Relaxed structures from a DFT study of Si on W's site in free-standing monolayer WSi2N4

They can include metastable forms and reference structures, such as a clean host or a free molecule. Learned potentials proposed many of the starting structures, and made any amorphous part.

A slab (N144Si73W35, charge +1, net moment 3 μB), relaxed in r2SCAN+rVV10:
252
Lattice="17.354 0 0 -8.677 15.029 0 0 0 23" pbc="T T F"
N 4.337 0.836 8.029
N 7.23 0.835 8.026
N 10.123 0.835 8.026
N 13.017 0.836 8.03
N 2.892 3.338 8.029
N 5.784 3.34 8.026
N 8.677 3.34 8.027
N 11.569 3.34 8.026
N 14.461 3.338 8.03
N -1.445 5.84 8.027
N 1.444 5.84 8.027
N 4.338 5.844 8.026
N 7.23 5.845 8.027
N 10.123 5.845 8.027
N 13.016 5.844 8.026
N -2.893 8.349 8.026
N 0 8.348 8.028
N 2.892 8.349 8.026
N 5.784 8.35 8.026
N 8.677 8.349 8.026
N 11.569 8.35 8.026
N -4.342 10.858 8.026
N -1.448 10.855 8.027
N 1.447 10.855 8.028
N 4.342 10.858 8.026
N 7.232 10.855 8.029
N 10.121 10.855 8.029
N -2.897 13.36 8.026
N 0 13.359 8.026
N 2.897 13.36 8.026
N 8.676 13.363 8.049
N 1.442 0.833 8.051
N 15.911 0.833 8.051
N -0.001 3.32 8.065
N -5.803 13.369 8.064
N 5.802 13.369 8.064
Si 2.89 1.669 8.511
Si 5.786 1.671 8.512
Si 8.677 1.67 8.512
Si 11.568 1.671 8.512
Si 14.463 1.669 8.511
Si -1.447 4.171 8.514
Si 1.446 4.171 8.513
Si 4.34 4.175 8.512
Si 7.231 4.175 8.513
Si 10.122 4.175 8.513
Si 13.013 4.175 8.512
Si -2.892 6.679 8.512
Si 0 6.678 8.513
Si 2.892 6.679 8.512
Si 5.784 6.679 8.512
Si 8.677 6.679 8.513
Si 11.569 6.679 8.512
Si -4.339 9.185 8.512
Si -1.447 9.184 8.513
Si 1.446 9.184 8.513
Si 4.339 9.185 8.511
Si 7.231 9.183 8.512
Si 10.122 9.183 8.511
Si -5.788 11.69 8.513
Si -2.894 11.69 8.513
Si 0 11.689 8.513
Si 2.893 11.69 8.513
Si 5.788 11.69 8.513
Si 8.677 11.691 8.51
Si -4.341 14.196 8.513
Si -1.447 14.194 8.512
Si 1.447 14.194 8.512
Si 4.341 14.197 8.513
Si -0.001 1.653 8.57
Si -7.246 14.202 8.569
Si 7.245 14.203 8.569
N 5.787 1.671 10.249
N 8.677 1.67 10.249
N 11.566 1.671 10.249
N 4.34 4.177 10.249
N 13.013 4.176 10.25
N -2.892 6.68 10.249
N 2.892 6.68 10.249
N 5.784 6.68 10.249
N 8.677 6.679 10.25
N 11.569 6.679 10.249
N -4.338 9.184 10.249
N -1.447 9.184 10.25
N 1.446 9.184 10.25
N 4.337 9.184 10.249
N 7.23 9.181 10.249
N 10.123 9.181 10.249
N 0 11.689 10.25
N -1.446 14.193 10.249
N 1.446 14.194 10.249
N -0.001 1.582 10.318
N 2.893 1.671 10.255
N 14.46 1.671 10.255
N -1.449 4.175 10.251
N 1.448 4.176 10.251
N 7.231 4.175 10.25
N 10.123 4.175 10.25
N -0.001 6.679 10.251
N -5.785 11.686 10.25
N -2.893 11.689 10.25
N 2.893 11.69 10.25
N 5.785 11.687 10.251
N 8.677 11.688 10.255
N -7.308 14.238 10.318
N -4.337 14.195 10.25
N 4.336 14.196 10.251
N 7.308 14.239 10.318
Si -0.002 0 11.5
W 5.789 0.002 11.5
W 8.677 -0.001 11.5
W 11.565 0.003 11.5
W -1.454 2.524 11.5
W 1.453 2.525 11.5
W 4.342 2.507 11.5
W 7.233 2.505 11.5
W 10.12 2.505 11.5
W 13.011 2.507 11.5
W -0.001 5.009 11.5
W 2.896 5.013 11.5
W 5.786 5.012 11.5
W 8.677 5.01 11.5
W 11.568 5.012 11.5
W 14.457 5.012 11.5
W -4.338 7.515 11.5
W -1.447 7.515 11.5
W 1.446 7.516 11.5
W 4.338 7.515 11.5
W 7.229 7.512 11.5
W 10.124 7.512 11.5
W -2.892 10.019 11.5
W 0 10.019 11.5
W 2.891 10.019 11.5
W 5.784 10.014 11.5
W 8.677 10.015 11.5
W 11.569 10.014 11.5
W -7.217 12.507 11.5
W -4.339 12.524 11.5
W -1.446 12.524 11.5
W 1.445 12.524 11.5
W 4.339 12.525 11.5
W 7.217 12.508 11.5
W -5.764 15.025 11.5
W 5.764 15.026 11.5
N -0.001 1.581 12.682
N 2.893 1.67 12.745
N 14.46 1.67 12.745
N -1.449 4.175 12.749
N 1.448 4.176 12.749
N 7.231 4.175 12.75
N 0 6.679 12.749
N 8.677 6.679 12.75
N -1.447 9.184 12.75
N 1.446 9.184 12.75
N -5.785 11.687 12.749
N -2.893 11.689 12.749
N 0 11.689 12.75
N 2.893 11.69 12.749
N 5.785 11.687 12.749
N 8.677 11.688 12.744
N -7.308 14.238 12.682
N -4.337 14.195 12.749
N 4.336 14.196 12.749
N 7.307 14.239 12.682
N 5.787 1.671 12.751
N 8.677 1.67 12.751
N 11.566 1.671 12.751
N 4.341 4.177 12.751
N 10.123 4.175 12.75
N 13.013 4.176 12.751
N -2.893 6.68 12.751
N 2.892 6.68 12.751
N 5.784 6.68 12.751
N 11.569 6.68 12.751
N -4.338 9.184 12.75
N 4.337 9.184 12.751
N 7.23 9.181 12.75
N 10.123 9.181 12.75
N -1.446 14.193 12.75
N 1.446 14.194 12.751
Si -0.001 1.652 14.431
Si -7.246 14.203 14.43
Si 7.245 14.203 14.43
Si 2.89 1.669 14.489
Si 5.786 1.671 14.488
Si 8.677 1.67 14.488
Si 11.568 1.671 14.488
Si 14.463 1.669 14.489
Si -1.448 4.171 14.487
Si 1.446 4.171 14.487
Si 4.34 4.175 14.488
Si 7.231 4.175 14.487
Si 10.122 4.175 14.487
Si 13.014 4.175 14.488
Si -2.893 6.679 14.488
Si 0 6.678 14.487
Si 2.892 6.679 14.488
Si 5.784 6.679 14.488
Si 8.677 6.679 14.487
Si 11.569 6.679 14.488
Si -4.339 9.185 14.488
Si -1.447 9.184 14.487
Si 1.446 9.184 14.487
Si 4.339 9.185 14.488
Si 7.231 9.183 14.488
Si 10.123 9.183 14.488
Si -5.788 11.69 14.486
Si -2.894 11.69 14.487
Si 0 11.689 14.487
Si 2.893 11.69 14.487
Si 5.787 11.691 14.487
Si 8.677 11.691 14.488
Si -4.341 14.196 14.486
Si -1.447 14.194 14.488
Si 1.447 14.194 14.488
Si 4.341 14.197 14.486
N 1.443 0.833 14.949
N 15.91 0.833 14.95
N -0.001 3.319 14.936
N -5.802 13.369 14.935
N 5.802 13.37 14.935
N 8.676 13.363 14.949
N 4.337 0.836 14.97
N 7.23 0.835 14.974
N 10.124 0.835 14.974
N 13.017 0.836 14.971
N 2.892 3.338 14.971
N 5.784 3.34 14.974
N 8.677 3.339 14.973
N 11.569 3.34 14.974
N 14.461 3.337 14.971
N -1.445 5.839 14.974
N 1.444 5.84 14.973
N 4.338 5.844 14.974
N 7.23 5.845 14.973
N 10.123 5.845 14.973
N 13.016 5.844 14.974
N -2.893 8.349 14.973
N 0 8.348 14.972
N 2.892 8.349 14.973
N 5.784 8.35 14.974
N 8.677 8.349 14.974
N 11.569 8.35 14.974
N -4.342 10.858 14.973
N -1.448 10.855 14.972
N 1.447 10.855 14.972
N 4.341 10.858 14.973
N 7.232 10.855 14.97
N 10.121 10.855 14.97
N -2.897 13.36 14.973
N 0 13.359 14.973
N 2.897 13.361 14.973

A slab (N144Si73W35, charge +1, net moment 1 μB), relaxed in r2SCAN+rVV10:
252
Lattice="17.354 0 0 -8.677 15.029 0 0 0 23" pbc="T T F"
N 4.337 0.836 8.03
N 7.23 0.835 8.026
N 10.123 0.835 8.026
N 13.016 0.836 8.03
N 15.911 0.833 8.049
N 2.892 3.338 8.029
N 5.785 3.34 8.025
N 8.677 3.34 8.026
N 11.569 3.34 8.025
N 14.462 3.338 8.031
N -1.445 5.841 8.027
N 1.445 5.84 8.028
N 4.338 5.844 8.026
N 7.231 5.845 8.026
N 10.123 5.845 8.026
N 13.016 5.845 8.025
N -2.892 8.35 8.026
N 0 8.349 8.027
N 2.893 8.35 8.026
N 5.785 8.35 8.026
N 8.677 8.349 8.025
N 11.569 8.35 8.025
N -4.341 10.857 8.027
N -1.447 10.855 8.027
N 1.448 10.855 8.028
N 4.342 10.858 8.027
N 7.232 10.855 8.03
N 10.122 10.855 8.031
N -2.897 13.361 8.028
N 0 13.36 8.026
N 2.897 13.361 8.027
N 8.677 13.363 8.049
N 1.442 0.833 8.052
N 0 3.322 8.064
N -5.8 13.368 8.064
N 5.802 13.369 8.066
Si 2.89 1.669 8.51
Si 5.786 1.671 8.512
Si 8.677 1.67 8.512
Si 11.568 1.672 8.512
Si 14.464 1.668 8.512
Si -1.447 4.172 8.515
Si 1.447 4.171 8.516
Si 4.34 4.175 8.512
Si 7.231 4.175 8.512
Si 10.123 4.175 8.512
Si 13.014 4.175 8.511
Si -2.892 6.679 8.512
Si 0 6.679 8.513
Si 2.892 6.679 8.512
Si 5.785 6.68 8.512
Si 8.677 6.679 8.512
Si 11.569 6.68 8.512
Si -4.339 9.185 8.512
Si -1.446 9.185 8.513
Si 1.447 9.185 8.513
Si 4.339 9.185 8.512
Si 7.232 9.183 8.512
Si 10.123 9.183 8.511
Si -5.787 11.69 8.515
Si -2.893 11.69 8.513
Si 0 11.69 8.513
Si 2.894 11.69 8.513
Si 5.788 11.69 8.514
Si 8.677 11.692 8.512
Si -4.341 14.197 8.516
Si -1.447 14.195 8.512
Si 1.447 14.195 8.512
Si 4.341 14.197 8.514
Si -0.001 1.655 8.567
Si -7.245 14.201 8.567
Si 7.246 14.203 8.572
N 5.787 1.67 10.249
N 8.677 1.671 10.25
N 11.567 1.672 10.25
N 4.34 4.177 10.249
N 7.231 4.175 10.25
N 10.123 4.175 10.25
N 13.013 4.177 10.249
N -2.892 6.68 10.25
N 2.893 6.68 10.25
N 5.785 6.679 10.25
N 8.677 6.68 10.25
N 11.57 6.68 10.249
N -4.338 9.185 10.25
N 4.338 9.184 10.249
N 7.232 9.182 10.25
N 10.124 9.182 10.249
N -1.446 14.194 10.25
N 1.446 14.194 10.249
N -0.006 1.593 10.315
N 2.894 1.671 10.253
N 14.46 1.665 10.255
N -1.447 4.178 10.253
N 1.448 4.174 10.255
N 0 6.681 10.25
N -1.446 9.185 10.25
N 1.447 9.184 10.25
N -5.783 11.687 10.253
N -2.891 11.689 10.25
N 0 11.69 10.25
N 2.893 11.69 10.251
N 5.786 11.687 10.253
N 8.671 11.69 10.255
N -7.301 14.227 10.315
N -4.338 14.197 10.255
N 4.337 14.197 10.253
N 7.311 14.24 10.319
W 2.904 0 11.5
W 5.789 0.003 11.5
W 8.677 0 11.5
W 11.565 0.003 11.5
W 14.441 -0.001 11.5
Si 17.352 -0.001 11.501
W -1.447 2.524 11.5
W 1.452 2.515 11.5
W 4.34 2.506 11.5
W 7.233 2.505 11.5
W 10.121 2.506 11.5
W 13.014 2.507 11.5
W 0 5.012 11.5
W 2.897 5.012 11.5
W 5.786 5.011 11.5
W 8.677 5.01 11.5
W 11.568 5.012 11.5
W 14.456 5.013 11.5
W -4.338 7.515 11.5
W -1.445 7.516 11.5
W 1.446 7.516 11.5
W 4.338 7.515 11.5
W 7.23 7.512 11.5
W 10.124 7.513 11.5
W -2.891 10.019 11.5
W 0 10.02 11.5
W 2.892 10.019 11.5
W 5.785 10.014 11.5
W 8.678 10.017 11.5
W 11.569 10.013 11.5
W -7.215 12.514 11.499
W -4.337 12.523 11.5
W -1.445 12.524 11.5
W 1.446 12.524 11.5
W 4.339 12.525 11.5
W 7.22 12.507 11.5
N -0.006 1.592 12.684
N 2.894 1.671 12.746
N 14.46 1.665 12.744
N -1.447 4.177 12.747
N 1.448 4.173 12.745
N 0 6.681 12.75
N 1.447 9.184 12.75
N -5.783 11.688 12.747
N -2.891 11.689 12.75
N 0 11.69 12.75
N 2.893 11.69 12.749
N 5.786 11.687 12.747
N 8.671 11.69 12.744
N -7.301 14.227 12.684
N -4.339 14.197 12.745
N 4.337 14.197 12.747
N 7.311 14.24 12.681
N 5.787 1.67 12.75
N 8.677 1.671 12.751
N 11.567 1.672 12.75
N 4.34 4.177 12.75
N 7.231 4.175 12.75
N 10.123 4.175 12.75
N 13.013 4.177 12.751
N -2.892 6.68 12.75
N 2.893 6.68 12.75
N 5.785 6.679 12.751
N 8.677 6.68 12.75
N 11.57 6.68 12.751
N -4.338 9.185 12.75
N -1.446 9.185 12.75
N 4.338 9.184 12.751
N 7.232 9.182 12.75
N 10.124 9.182 12.751
N -1.446 14.194 12.75
N 1.446 14.194 12.751
Si -0.001 1.654 14.433
Si -7.245 14.201 14.433
Si 7.246 14.203 14.428
Si 2.89 1.669 14.489
Si 5.786 1.671 14.488
Si 8.677 1.67 14.488
Si 11.568 1.672 14.488
Si 14.464 1.669 14.488
Si -1.447 4.172 14.485
Si 1.447 4.171 14.483
Si 4.34 4.175 14.488
Si 7.231 4.175 14.487
Si 10.123 4.175 14.488
Si 13.014 4.175 14.488
Si -2.892 6.679 14.488
Si 0 6.679 14.487
Si 2.892 6.679 14.488
Si 5.785 6.68 14.488
Si 8.677 6.679 14.488
Si 11.569 6.68 14.488
Si -4.339 9.185 14.488
Si -1.446 9.185 14.487
Si 1.446 9.185 14.487
Si 4.339 9.185 14.488
Si 7.232 9.183 14.488
Si 10.123 9.183 14.488
Si -5.788 11.69 14.485
Si -2.893 11.69 14.487
Si 0 11.69 14.487
Si 2.894 11.69 14.487
Si 5.788 11.69 14.486
Si 8.677 11.692 14.488
Si -4.341 14.197 14.483
Si -1.447 14.195 14.488
Si 1.447 14.195 14.488
Si 4.341 14.197 14.486
N 1.442 0.833 14.947
N 0 3.322 14.935
N -5.8 13.368 14.935
N 5.802 13.369 14.934
N 4.337 0.836 14.97
N 7.23 0.835 14.974
N 10.123 0.835 14.974
N 13.016 0.836 14.97
N 15.91 0.833 14.95
N 2.892 3.338 14.97
N 5.785 3.34 14.974
N 8.677 3.34 14.974
N 11.569 3.34 14.975
N 14.462 3.338 14.969
N -1.445 5.84 14.973
N 1.445 5.84 14.972
N 4.338 5.844 14.974
N 7.231 5.845 14.974
N 10.123 5.845 14.974
N 13.016 5.845 14.975
N -2.892 8.35 14.974
N 0 8.349 14.973
N 2.893 8.349 14.974
N 5.785 8.35 14.974
N 8.677 8.349 14.975
N 11.569 8.35 14.975
N -4.342 10.858 14.973
N -1.447 10.855 14.973
N 1.448 10.855 14.973
N 4.342 10.858 14.973
N 7.232 10.855 14.97
N 10.122 10.855 14.969
N -2.897 13.361 14.972
N 0 13.36 14.974
N 2.897 13.361 14.973
N 8.677 13.363 14.95

A slab (N144Si73W35, charge +1, net moment 1 μB), relaxed in HSE06:
252
Lattice="17.3367 0 0 -8.6683 15.014 0 0 0 23" pbc="T T F"
N 4.333 0.835 8.038
N 7.224 0.834 8.034
N 10.114 0.834 8.035
N 13.004 0.835 8.04
N 2.89 3.335 8.04
N 5.779 3.337 8.034
N 8.669 3.336 8.035
N 11.558 3.336 8.035
N 14.447 3.334 8.04
N -1.444 5.834 8.037
N 1.443 5.835 8.035
N 4.334 5.839 8.034
N 7.224 5.839 8.035
N 10.113 5.839 8.035
N 13.003 5.838 8.034
N -2.89 8.341 8.034
N 0 8.34 8.035
N 2.889 8.341 8.035
N 5.779 8.341 8.034
N 8.668 8.341 8.034
N 11.558 8.341 8.034
N -4.338 10.847 8.035
N -1.446 10.844 8.036
N 1.446 10.844 8.035
N 4.337 10.846 8.036
N 7.225 10.844 8.04
N 10.111 10.844 8.038
N -2.894 13.347 8.035
N 0 13.346 8.034
N 2.894 13.347 8.037
N 1.441 0.832 8.059
N 15.896 0.831 8.062
N 0 3.318 8.074
N 8.668 13.349 8.059
N -5.796 13.356 8.074
N 5.795 13.355 8.074
Si 2.888 1.667 8.52
Si 5.781 1.67 8.521
Si 8.669 1.668 8.521
Si 11.556 1.669 8.521
Si 14.45 1.667 8.52
Si -1.446 4.167 8.525
Si 1.446 4.168 8.523
Si 4.336 4.171 8.521
Si 7.224 4.171 8.522
Si 10.112 4.171 8.522
Si 13.001 4.171 8.521
Si -2.89 6.672 8.521
Si 0 6.672 8.522
Si 2.889 6.672 8.521
Si 5.779 6.673 8.521
Si 8.668 6.672 8.522
Si 11.558 6.672 8.521
Si -4.335 9.175 8.52
Si -1.445 9.175 8.522
Si 1.445 9.175 8.522
Si 4.334 9.175 8.521
Si 7.224 9.173 8.521
Si 10.113 9.173 8.521
Si -5.782 11.678 8.522
Si -2.89 11.678 8.522
Si 0 11.678 8.522
Si 2.89 11.678 8.522
Si 5.782 11.678 8.523
Si 8.669 11.68 8.521
Si -4.336 14.182 8.522
Si -1.445 14.18 8.52
Si 1.445 14.18 8.521
Si 4.336 14.182 8.525
Si 0.001 1.652 8.577
Si -7.239 14.188 8.579
Si 7.238 14.187 8.578
N 0.004 1.587 10.325
N 2.891 1.663 10.265
N 5.781 1.67 10.258
N 8.669 1.668 10.258
N 11.556 1.668 10.258
N 14.448 1.667 10.265
N -1.447 4.172 10.263
N 1.446 4.174 10.261
N 4.336 4.173 10.258
N 7.224 4.17 10.258
N 10.113 4.17 10.258
N 13.001 4.172 10.258
N -2.89 6.674 10.258
N 0 6.674 10.259
N 2.889 6.674 10.258
N 5.779 6.673 10.258
N 8.669 6.672 10.258
N 11.558 6.672 10.258
N -4.333 9.175 10.257
N -1.445 9.175 10.258
N 1.444 9.175 10.258
N 4.333 9.175 10.258
N 7.223 9.172 10.258
N 10.113 9.172 10.258
N -5.779 11.674 10.26
N -2.89 11.678 10.259
N 0 11.678 10.258
N 2.888 11.677 10.259
N 5.776 11.674 10.261
N 8.674 11.679 10.265
N -7.305 14.227 10.328
N -4.331 14.181 10.26
N -1.444 14.179 10.257
N 1.444 14.179 10.258
N 4.332 14.181 10.263
N 7.297 14.218 10.327
W 5.784 0.002 11.5
W 8.668 0 11.5
W 11.552 0.002 11.5
W -1.45 2.519 11.5
W 1.447 2.524 11.5
W 4.337 2.504 11.5
W 7.226 2.503 11.5
W 10.112 2.502 11.5
W 13 2.503 11.5
W 0 5.008 11.5
W 2.895 5.008 11.5
W 5.78 5.006 11.5
W 8.669 5.004 11.5
W 11.557 5.006 11.5
W 14.443 5.008 11.5
W -4.334 7.507 11.5
W -1.445 7.509 11.5
W 1.444 7.509 11.5
W 4.334 7.507 11.5
W 7.223 7.505 11.5
W 10.114 7.504 11.5
W -2.889 10.008 11.5
W -0.001 10.01 11.5
W 2.888 10.009 11.5
W 5.778 10.003 11.5
W 8.668 10.006 11.5
W 11.559 10.003 11.5
W -7.209 12.493 11.5
W -4.333 12.511 11.499
W -1.444 12.511 11.5
W 1.443 12.511 11.5
W 4.331 12.51 11.5
W 7.205 12.499 11.5
Si -8.666 15.012 11.499
W -5.756 15.01 11.499
W 5.762 15.01 11.5
N 0.004 1.585 12.673
N 2.89 1.663 12.734
N 5.781 1.67 12.741
N 8.669 1.668 12.742
N 11.556 1.668 12.742
N 14.448 1.667 12.736
N -1.447 4.171 12.738
N 1.446 4.174 12.739
N 4.336 4.172 12.742
N 7.224 4.17 12.742
N 10.113 4.17 12.742
N 13.001 4.172 12.742
N -2.89 6.674 12.742
N 0 6.674 12.741
N 2.889 6.674 12.742
N 5.779 6.673 12.742
N 8.669 6.672 12.742
N 11.558 6.672 12.742
N -4.333 9.175 12.742
N -1.445 9.175 12.742
N 1.444 9.175 12.742
N 4.333 9.175 12.742
N 7.223 9.172 12.742
N 10.113 9.172 12.741
N -5.778 11.674 12.739
N -2.89 11.678 12.74
N 0 11.678 12.742
N 2.888 11.677 12.741
N 5.776 11.675 12.739
N 8.674 11.679 12.734
N -7.305 14.226 12.672
N -4.331 14.181 12.739
N -1.444 14.179 12.742
N 1.444 14.179 12.742
N 4.332 14.182 12.738
N 7.296 14.218 12.674
Si 0.001 1.652 14.422
Si -7.238 14.188 14.419
Si 7.238 14.187 14.423
Si 2.888 1.666 14.478
Si 5.781 1.67 14.478
Si 8.669 1.668 14.479
Si 11.557 1.669 14.479
Si 14.45 1.667 14.48
Si -1.446 4.167 14.476
Si 1.446 4.168 14.477
Si 4.336 4.171 14.479
Si 7.224 4.171 14.478
Si 10.113 4.171 14.479
Si 13.001 4.171 14.479
Si -2.89 6.672 14.479
Si 0 6.672 14.478
Si 2.889 6.672 14.479
Si 5.779 6.673 14.479
Si 8.668 6.672 14.478
Si 11.558 6.672 14.479
Si -4.335 9.175 14.479
Si -1.445 9.175 14.478
Si 1.445 9.175 14.479
Si 4.335 9.175 14.479
Si 7.224 9.173 14.479
Si 10.113 9.173 14.478
Si -5.782 11.678 14.477
Si -2.89 11.678 14.477
Si 0 11.678 14.478
Si 2.89 11.678 14.478
Si 5.782 11.678 14.477
Si 8.669 11.68 14.478
Si -4.336 14.182 14.477
Si -1.445 14.18 14.479
Si 1.445 14.18 14.479
Si 4.336 14.182 14.476
N 1.442 0.832 14.939
N 15.896 0.832 14.938
N 0 3.317 14.926
N 8.669 13.35 14.94
N -5.796 13.355 14.924
N 5.795 13.356 14.926
N 4.333 0.835 14.96
N 7.223 0.834 14.965
N 10.114 0.834 14.966
N 13.005 0.835 14.961
N 2.889 3.334 14.959
N 5.779 3.337 14.966
N 8.668 3.336 14.965
N 11.558 3.336 14.966
N 14.447 3.334 14.961
N -1.444 5.834 14.964
N 1.444 5.834 14.964
N 4.334 5.838 14.966
N 7.224 5.839 14.965
N 10.113 5.839 14.965
N 13.003 5.838 14.966
N -2.89 8.341 14.966
N 0 8.34 14.965
N 2.889 8.341 14.965
N 5.779 8.341 14.966
N 8.668 8.341 14.965
N 11.558 8.341 14.965
N -4.337 10.847 14.964
N -1.446 10.844 14.964
N 1.445 10.844 14.965
N 4.337 10.847 14.965
N 7.226 10.844 14.959
N 10.112 10.844 14.96
N -2.894 13.347 14.964
N 0 13.346 14.966
N 2.894 13.347 14.963

A slab (N144Si73W35, charge +1, net moment 3 μB), relaxed in HSE06:
252
Lattice="17.3367 0 0 -8.6683 15.014 0 0 0 23" pbc="T T F"
N 4.332 0.835 8.038
N 7.223 0.834 8.034
N 10.113 0.834 8.034
N 13.004 0.835 8.039
N 2.889 3.335 8.039
N 5.779 3.337 8.034
N 8.668 3.336 8.034
N 11.557 3.337 8.034
N 14.447 3.334 8.04
N -1.444 5.834 8.035
N 1.443 5.834 8.035
N 4.334 5.839 8.034
N 7.223 5.839 8.034
N 10.113 5.839 8.034
N 13.003 5.838 8.034
N -2.89 8.341 8.034
N 0 8.34 8.035
N 2.889 8.341 8.034
N 5.779 8.341 8.034
N 8.668 8.341 8.034
N 11.558 8.341 8.034
N -4.337 10.846 8.034
N -1.446 10.844 8.035
N 1.446 10.844 8.035
N 4.337 10.847 8.035
N 7.225 10.844 8.039
N 10.111 10.844 8.038
N -2.894 13.347 8.034
N 0 13.346 8.034
N 2.894 13.347 8.035
N 1.441 0.832 8.061
N 15.895 0.832 8.061
N 0 3.316 8.075
N 8.668 13.349 8.06
N -5.796 13.356 8.073
N 5.796 13.356 8.075
Si 2.887 1.667 8.521
Si 5.78 1.67 8.521
Si 8.668 1.668 8.521
Si 11.556 1.67 8.521
Si 14.449 1.667 8.521
Si -1.446 4.168 8.522
Si 1.445 4.168 8.522
Si 4.336 4.171 8.521
Si 7.224 4.171 8.522
Si 10.112 4.171 8.522
Si 13 4.171 8.521
Si -2.89 6.672 8.52
Si 0 6.672 8.522
Si 2.889 6.672 8.52
Si 5.779 6.673 8.521
Si 8.668 6.672 8.521
Si 11.557 6.673 8.521
Si -4.335 9.175 8.52
Si -1.445 9.175 8.521
Si 1.444 9.175 8.521
Si 4.334 9.175 8.52
Si 7.224 9.173 8.521
Si 10.112 9.173 8.52
Si -5.782 11.678 8.521
Si -2.89 11.678 8.521
Si 0 11.677 8.521
Si 2.89 11.678 8.522
Si 5.781 11.678 8.522
Si 8.668 11.679 8.52
Si -4.336 14.182 8.521
Si -1.445 14.18 8.52
Si 1.445 14.18 8.52
Si 4.336 14.182 8.522
Si 0 1.651 8.579
Si -7.238 14.188 8.578
Si 7.238 14.188 8.58
N 0 1.578 10.328
N 2.889 1.668 10.266
N 5.781 1.67 10.258
N 8.668 1.668 10.258
N 11.555 1.669 10.258
N 14.447 1.668 10.266
N -1.448 4.173 10.26
N 1.447 4.173 10.26
N 4.337 4.172 10.258
N 7.224 4.171 10.258
N 10.113 4.171 10.258
N 13 4.172 10.258
N -2.89 6.674 10.258
N 0 6.673 10.259
N 2.889 6.674 10.258
N 5.779 6.673 10.258
N 8.668 6.672 10.258
N 11.558 6.673 10.258
N -4.333 9.174 10.257
N -1.445 9.175 10.258
N 1.444 9.175 10.258
N 4.333 9.175 10.257
N 7.223 9.172 10.258
N 10.113 9.172 10.257
N -5.778 11.674 10.259
N -2.889 11.677 10.258
N 0 11.677 10.258
N 2.889 11.678 10.259
N 5.778 11.674 10.259
N 8.668 11.678 10.265
N -7.302 14.224 10.327
N -4.331 14.181 10.259
N -1.444 14.179 10.257
N 1.444 14.179 10.258
N 4.33 14.181 10.26
N 7.302 14.226 10.328
Si -0.001 0 11.5
W 5.785 0.002 11.5
W 8.668 0 11.5
W 11.552 0.002 11.5
W -1.452 2.526 11.5
W 1.451 2.526 11.5
W 4.338 2.505 11.5
W 7.226 2.503 11.5
W 10.111 2.503 11.5
W 12.998 2.505 11.5
W 0 5.006 11.5
W 2.894 5.009 11.5
W 5.78 5.007 11.5
W 8.668 5.005 11.5
W 11.556 5.006 11.5
W 14.442 5.009 11.5
W -4.334 7.507 11.5
W -1.445 7.508 11.5
W 1.445 7.509 11.5
W 4.334 7.507 11.5
W 7.222 7.505 11.5
W 10.114 7.505 11.5
W -2.888 10.008 11.5
W 0 10.009 11.5
W 2.888 10.008 11.5
W 5.777 10.003 11.5
W 8.668 10.005 11.5
W 11.559 10.003 11.499
W -7.207 12.494 11.499
W -4.333 12.511 11.499
W -1.443 12.511 11.5
W 1.443 12.511 11.5
W 4.333 12.511 11.5
W 7.206 12.494 11.5
W -5.755 15.008 11.5
W 5.755 15.008 11.5
N 0 1.578 12.672
N 2.889 1.668 12.734
N 5.782 1.67 12.742
N 8.668 1.668 12.742
N 11.555 1.669 12.743
N 14.447 1.668 12.735
N -1.448 4.173 12.741
N 1.447 4.173 12.741
N 4.336 4.172 12.742
N 7.224 4.171 12.742
N 10.112 4.171 12.742
N 13 4.172 12.743
N -2.89 6.674 12.743
N 0 6.673 12.741
N 2.889 6.674 12.743
N 5.779 6.673 12.742
N 8.668 6.672 12.742
N 11.558 6.673 12.742
N -4.333 9.175 12.742
N -1.445 9.175 12.742
N 1.444 9.175 12.742
N 4.333 9.175 12.743
N 7.223 9.172 12.742
N 10.113 9.172 12.742
N -5.778 11.673 12.74
N -2.889 11.677 12.741
N 0 11.678 12.742
N 2.889 11.678 12.741
N 5.778 11.674 12.74
N 8.668 11.678 12.734
N -7.302 14.225 12.672
N -4.33 14.181 12.74
N -1.444 14.179 12.742
N 1.443 14.179 12.743
N 4.33 14.181 12.741
N 7.302 14.226 12.672
Si 0 1.651 14.421
Si -7.238 14.188 14.42
Si 7.238 14.189 14.421
Si 2.887 1.667 14.479
Si 5.781 1.67 14.479
Si 8.668 1.668 14.479
Si 11.556 1.67 14.48
Si 14.449 1.667 14.479
Si -1.446 4.168 14.478
Si 1.445 4.168 14.478
Si 4.336 4.171 14.479
Si 7.224 4.171 14.478
Si 10.112 4.171 14.479
Si 13 4.171 14.48
Si -2.89 6.672 14.48
Si 0 6.672 14.478
Si 2.889 6.672 14.48
Si 5.779 6.673 14.479
Si 8.668 6.672 14.478
Si 11.557 6.673 14.479
Si -4.335 9.175 14.479
Si -1.445 9.175 14.479
Si 1.445 9.175 14.479
Si 4.334 9.176 14.48
Si 7.224 9.173 14.479
Si 10.112 9.173 14.479
Si -5.782 11.678 14.477
Si -2.89 11.678 14.478
Si 0 11.678 14.479
Si 2.89 11.678 14.478
Si 5.781 11.678 14.478
Si 8.668 11.68 14.479
Si -4.336 14.182 14.478
Si -1.445 14.18 14.479
Si 1.445 14.18 14.48
Si 4.336 14.182 14.478
N 1.441 0.832 14.939
N 15.895 0.832 14.939
N 0 3.316 14.926
N 8.668 13.35 14.938
N -5.796 13.355 14.925
N 5.796 13.356 14.925
N 4.333 0.835 14.961
N 7.223 0.834 14.966
N 10.113 0.834 14.966
N 13.004 0.835 14.962
N 2.889 3.335 14.961
N 5.779 3.337 14.966
N 8.668 3.336 14.966
N 11.557 3.337 14.966
N 14.447 3.334 14.962
N -1.444 5.834 14.965
N 1.443 5.834 14.965
N 4.334 5.838 14.966
N 7.223 5.839 14.966
N 10.113 5.839 14.966
N 13.003 5.838 14.966
N -2.89 8.341 14.966
N 0 8.34 14.965
N 2.889 8.341 14.966
N 5.779 8.342 14.966
N 8.668 8.341 14.966
N 11.558 8.342 14.966
N -4.337 10.846 14.965
N -1.446 10.844 14.965
N 1.446 10.844 14.965
N 4.337 10.847 14.965
N 7.225 10.844 14.96
N 10.111 10.844 14.96
N -2.894 13.347 14.965
N 0 13.346 14.966
N 2.894 13.347 14.965
